Relaxed structures: Pm-3m BaSnO3(110) on Cmc21 Sr2Nb2O7(010)

1 cell of BaSnO3(110) on 1 of Sr2Nb2O7(010), with [001] along [100]; the film is strained by −2.0% and −3.9% in the plane and +2.0% along its normal. The learned potential PET-MAD placed the film on the substrate, for up to three pairs of terminations. DFT then relaxed up to 6 Å on each side of the interface, with the rest of the substrate held and the rest of the film rigid, and the same atoms of each slab alone.

The interface (7 Ba, 8 Nb, 49 O, 7 Sn and 8 Sr atoms), relaxed in r2SCAN+rVV10:
79
Lattice="3.9609 0 0 0 5.7132 0 0 0 60.48" pbc="T T F"
O 0.002 1.044 6.834
O 0.003 3.892 7.212
Sr 1.982 2.408 7.523
Nb 0.004 5.456 8.106
O 1.982 5.666 8.488
O 0.002 1.749 9.515
O 0.002 4.607 10.06
Nb 0.012 2.877 10.97
Sr 1.985 0.021 11.122
O 1.982 2.993 11.205
O 0 1.424 12.311
O 0 4.28 12.727
O 1.98 0.142 13.822
Sr 1.98 2.875 13.897
Nb 0 0.006 14.073
O 0 1.74 14.991
O 0 4.558 15.494
O 1.98 2.883 16.547
Nb 0 2.689 16.849
O 0 1.18 17.86
Sr 1.98 5.352 18.017
O 0 3.9 18.262
O 1.98 1.043 20.103
Sr 0 2.495 20.348
O 1.98 4.036 20.504
Nb 1.98 5.546 21.516
O 0 0.026 21.818
O 1.98 1.701 22.871
O 1.98 4.597 23.374
Nb 1.98 2.863 24.291
Sr 0 0.018 24.468
O 0 2.998 24.543
O 1.98 1.424 25.638
O 1.98 4.28 26.053
O 0 0.134 27.159
Sr 0 2.876 27.229
Nb 1.982 0.016 27.395
O 1.981 1.746 28.296
O 1.981 4.589 28.846
O 0.001 2.843 29.866
Nb 1.981 2.631 30.221
Sr 0.001 5.316 30.911
O 1.981 1.061 31.072
O 1.981 3.842 31.615
O 0.002 5.48 33.302
Ba 1.982 4.157 34.291
O 1.982 1.505 34.5
Sn 0.002 1.167 34.655
O 0.002 2.747 35.929
O 0.002 5.589 36.171
Sn 0.002 4.074 37.519
Ba 1.983 1.239 37.574
O 1.983 4.065 37.569
O 0.002 2.647 39.016
O 0.002 5.503 39.016
Sn 0.002 1.218 40.503
O 1.983 1.218 40.503
Ba 1.983 4.075 40.503
O 0.002 2.647 41.99
O 0.002 5.503 41.99
Ba 1.983 1.218 43.478
Sn 0.002 4.075 43.478
O 1.983 4.075 43.478
O 0.002 2.647 44.965
O 0.002 5.503 44.965
Sn 0.002 1.218 46.452
O 1.983 1.218 46.452
Ba 1.983 4.075 46.452
O 0.002 2.647 47.939
O 0.002 5.503 47.939
Ba 1.982 1.241 49.383
Sn 0.002 4.074 49.438
O 1.983 4.068 49.427
O 0.003 5.609 50.776
O 0.002 2.718 51.02
Sn 0.003 1.151 52.35
O 1.983 1.57 52.583
Ba 1.983 4.191 52.575
O 0.002 5.376 53.609

The strained slab of Pm-3m BaSnO3(110) alone (7 Ba, 21 O and 7 Sn atoms), relaxed in r2SCAN+rVV10:
35
Lattice="3.9609 0 0 0 5.7132 0 0 0 33.6" pbc="T T F"
O 0.005 5.345 6.671
O 1.986 1.505 7.73
Ba 1.986 4.136 7.683
Sn 0.005 1.102 7.936
O 0.005 2.666 9.262
O 0.005 5.553 9.503
Sn 0.005 4.022 10.838
Ba 1.986 1.192 10.886
O 1.986 4.019 10.862
O 0.005 2.598 12.337
O 0.005 5.455 12.337
Sn 0.005 1.17 13.825
O 1.986 1.17 13.825
Ba 1.986 4.026 13.825
O 0.005 2.598 15.312
O 0.005 5.455 15.312
Ba 1.986 1.17 16.799
Sn 0.005 4.026 16.799
O 1.986 4.026 16.799
O 0.005 2.598 18.286
O 0.005 5.455 18.286
Sn 0.005 1.17 19.774
O 1.986 1.17 19.774
Ba 1.986 4.026 19.774
O 0.005 2.598 21.261
O 0.005 5.455 21.261
Ba 1.985 1.193 22.704
O 1.986 4.02 22.749
Sn 0.005 4.025 22.759
O 0.005 5.56 24.098
O 0.004 2.67 24.341
Sn 0.006 1.102 25.672
O 1.985 1.522 25.904
Ba 1.986 4.142 25.897
O 0.005 5.328 26.931
